Computed properties of Pt2BrCl5I2 (Cm)

Pt2BrCl5I2 was derived from PtCl3I (C2/m; itself a constructed crystal) by replacing 16.7% of the Cl by Br in an ordered pattern.

How was it computed?
We optimised the atoms and lattice with plane-wave rVV10 in our DFT code, keeping the symmetry. We then ran the hybrid HISS+SOC (our DFT code) on the result. For comparison we relaxed it with the machine-learned potential PET-OMAD-S+D3(BJ).

Computing times, on virtual CPUs of a shared AMD EPYC server
Method | k-points | One run
rVV10 (our DFT code) | 5×5×5 | 76 s on 1 CPU
r2SCAN+D3(BJ) (our DFT code) | 5×5×5 | 73 s on 1 CPU
TASK (VASP) | 5×5×5 | not given
HISS+SOC (our DFT code) | 3×3×3 | 4.4 min on 4 CPUs
HSE06+D3(BJ) (our DFT code) | 3×3×3 | 87 s on 1 CPU
PET-OMAD-S+D3(BJ) | n/a | under 1 s on 1 CPU
One run is the wall time to compute the 10-atom cell from scratch, at fixed geometry with those k-points, plus any analysis of its bands, orbitals and charges, which differs between methods. Semilocal runs correct the energies, forces and stresses of HSE06+D3(BJ) (our DFT code) for a coarse k-mesh, and a single run's time leaves them out.

The formation energy's elemental references include the Br2 molecule and the I2 molecule. HISS is a doubly range-separated hybrid on PBE, with exact exchange only at middle range. The geometry comes from the rVV10 functional, which tends to make lattice constants too large, by up to about 3%.

Where are the atoms?
The crystal is monoclinic (Cm). Its primitive cell in POSCAR format:
Pt2BrCl5I2
1.0
2.531 -6.4238 0.0362
6.9042 -0.0589 0.0362
-4.3822 3.0109 5.8581
Br Cl I Pt
1 5 2 2
Direct
0.2071 0.2071 0.2037
0.8097 0.8097 0.8146
0.7494 0.2442 0.6974
0.2484 0.7518 0.2999
0.7518 0.2484 0.2999
0.2442 0.7494 0.6974
0.2839 0.2839 0.7937
0.7084 0.7084 0.1962
0.7554 0.2418 0.9987
0.2418 0.7554 0.9987

What is known of its stability?
At 0 K, rVV10 finds no imaginary vibration at the zone centre, though PET-OMAD-S+D3(BJ) finds a vibration that is very soft or unstable. r2SCAN+D3(BJ) in our DFT code and the hybrid HSE06+D3(BJ) in our DFT code relax the crystal into a higher symmetry, or very nearly so. Its rVV10 energy of mixing from PtCl3I and PtBr3I in the C2/m structure is −5 meV/atom.

What does the calculation predict?
Property | rVV10 | HISS+SOC | PET-OMAD-S+D3(BJ)
Band gap (eV) | 0.19 | 1.54 | n/a
Formation energy (eV/atom) | −0.625 | n/a | −0.562
Volume per atom (Å³) | 26.04 | n/a | 23.31
Bulk modulus (GPa) | 31 | n/a | 36